Relaxed structures: Pm-3m LaAlO3(110) on I-42d CuInS2(110)

2 cells of LaAlO3(110) on 1 of CuInS2(110), with [1-11] along [1-11]; the film is strained by +4.0% and +3.0% in the plane and −1.4% along its normal. The learned potential PET-MAD placed the film on the substrate, for up to three pairs of terminations. DFT then relaxed up to 6 Å on each side of the interface, with the rest of the substrate held and the rest of the film rigid, and the same atoms of each slab alone.

The interface (14 Al, 12 Cu, 12 In, 14 La, 42 O and 24 S atoms), relaxed in r2SCAN+rVV10:
118
Lattice="6.7768 0 0 -2.3177 6.3681 0 0 0 53.76" pbc="T T F"
S 1.046 3.769 6.597
S 5.702 0.843 6.721
In 1.35 5.997 7.329
Cu -0.854 2.984 7.397
Cu 2.058 3.312 8.579
In 0.067 0.03 8.746
S 4.342 3.916 8.666
S 2.329 0.976 8.886
S 1.138 4.064 10.571
In 5.593 3.179 10.681
Cu 1.089 6.367 10.681
S 5.591 0.704 10.806
S 2.187 0.704 12.517
Cu 0 0 12.63
In 2.23 3.184 12.63
S 4.546 4.072 12.743
S 5.705 0.888 14.461
In 3.388 0 14.574
Cu -1.159 3.184 14.574
S 1.028 3.888 14.687
S 4.416 3.888 16.404
In 0 0 16.517
Cu 2.23 3.184 16.517
S 2.316 0.888 16.63
S 1.157 4.072 18.348
Cu 3.388 0 18.461
In -1.159 3.184 18.461
S 5.575 0.704 18.574
S 2.187 0.704 20.291
Cu 0 0 20.404
In 2.23 3.184 20.404
S 4.546 4.072 20.517
S 5.705 0.888 22.235
In 3.388 0 22.348
Cu -1.159 3.184 22.348
S 1.028 3.888 22.461
S 4.411 3.872 24.166
Cu 2.237 3.18 24.274
In -2.302 6.348 24.278
S 2.318 0.907 24.407
S 1.115 4.156 26.018
In -1.113 3.136 26.181
Cu 3.33 0.063 26.296
S 5.588 0.676 26.359
Cu -1.87 6.234 27.684
S 2.362 0.895 28.206
In 1.955 3.421 28.212
S 4.494 4.054 28.164
O 0.141 2.679 29.325
O 2.06 5.349 29.344
La 4.638 1.536 30.203
La -0.09 4.87 30.38
O 6.733 0.074 30.479
Al 1.116 1.665 30.497
O 2.518 3.04 30.494
Al 3.315 4.82 30.539
O 2.364 0.683 31.549
O 4.678 3.975 31.53
O 0.17 2.372 31.894
O 2.33 5.47 31.911
O 4.529 1.626 32.947
Al 3.427 0.014 33.026
Al -1.111 3.209 33.016
La 0.009 0.054 33.077
La 2.285 3.185 33.06
O -0.033 4.817 33.087
O 2.231 0.888 34.276
O 4.433 4.035 34.27
O -0.086 2.438 34.433
O 2.179 5.688 34.442
O 0.025 0.033 35.673
Al 1.14 1.625 35.673
La 4.528 1.625 35.673
O 2.255 3.217 35.673
La -0.019 4.809 35.673
Al 3.369 4.809 35.673
O 2.277 0.829 36.989
O 0.003 2.421 36.989
O 4.506 4.013 36.989
O 2.232 5.605 36.989
La 0.025 0.033 38.305
Al 3.413 0.033 38.305
O 4.528 1.625 38.305
Al -1.134 3.217 38.305
La 2.255 3.217 38.305
O -0.019 4.809 38.305
O 2.277 0.829 39.621
O 0.003 2.421 39.621
O 4.506 4.013 39.621
O 2.232 5.605 39.621
O 0.025 0.033 40.937
Al 1.14 1.625 40.937
La 4.528 1.625 40.937
O 2.255 3.217 40.937
La -0.019 4.809 40.937
Al 3.369 4.809 40.937
O -0.104 2.494 42.14
O 2.125 5.678 42.14
O 2.194 0.886 42.353
O 4.424 4.071 42.353
Al 3.417 0.03 43.574
O 4.482 1.657 43.584
Al -1.13 3.214 43.574
La 2.313 3.179 43.565
O -0.065 4.841 43.584
La -2.234 6.363 43.565
O 0.115 2.341 44.652
O 2.345 5.524 44.652
O 2.365 0.765 45.127
O 4.595 3.949 45.127
Al 1.014 1.715 46.093
Al 3.244 4.899 46.093
O 0.037 0.024 46.152
O 2.267 3.208 46.152
La 4.682 1.523 46.255
La 0.135 4.707 46.255
O -0.202 2.564 47.187
O 2.027 5.748 47.187

The strained slab of Pm-3m LaAlO3(110) alone (14 Al, 14 La and 42 O atoms), relaxed in r2SCAN+rVV10:
70
Lattice="6.7768 0 0 -2.3177 6.3681 0 0 0 32" pbc="T T F"
O -0.215 2.575 7.122
O 2.015 5.759 7.122
La 4.641 1.545 8.036
La 0.094 4.729 8.037
O 0.05 0.016 8.132
O 2.281 3.2 8.131
Al 0.999 1.724 8.201
Al 3.229 4.907 8.201
O 2.365 0.768 9.162
O 4.596 3.953 9.162
O 0.12 2.342 9.65
O 2.348 5.525 9.65
La 0.061 0.008 10.738
Al 3.41 0.036 10.723
O 4.482 1.658 10.702
Al -1.137 3.22 10.723
La 2.29 3.192 10.739
O -0.065 4.842 10.703
O 2.186 0.894 11.944
O 4.415 4.077 11.943
O -0.111 2.501 12.156
O 2.119 5.686 12.156
O 0.016 0.04 13.368
Al 1.131 1.632 13.368
La 4.519 1.632 13.368
O 2.246 3.224 13.368
La -0.028 4.816 13.368
Al 3.36 4.816 13.368
O 2.268 0.836 14.684
O -0.006 2.428 14.684
O 4.497 4.02 14.684
O 2.224 5.612 14.684
La 0.016 0.04 16
Al 3.405 0.04 16
O 4.519 1.632 16
Al -1.143 3.224 16
La 2.246 3.224 16
O -0.028 4.816 16
O 2.268 0.836 17.316
O -0.006 2.428 17.316
O 4.497 4.02 17.316
O 2.224 5.612 17.316
O 0.016 0.04 18.632
Al 1.131 1.632 18.632
La 4.519 1.632 18.632
O 2.246 3.224 18.632
La -0.028 4.816 18.632
Al 3.36 4.816 18.632
O -0.113 2.501 19.835
O 2.117 5.685 19.835
O 2.185 0.893 20.048
O 4.415 4.077 20.048
La 0.074 0.002 21.26
Al 3.408 0.037 21.269
O 4.474 1.664 21.279
Al -1.139 3.221 21.269
La 2.304 3.186 21.26
O -0.074 4.848 21.279
O 0.106 2.348 22.347
O 2.336 5.532 22.347
O 2.356 0.772 22.823
O 4.586 3.956 22.823
O 0.029 0.031 23.847
Al 1.005 1.722 23.788
O 2.258 3.215 23.847
Al 3.235 4.906 23.788
La 4.673 1.53 23.951
La 0.126 4.714 23.951
O -0.211 2.571 24.882
O 2.018 5.755 24.882
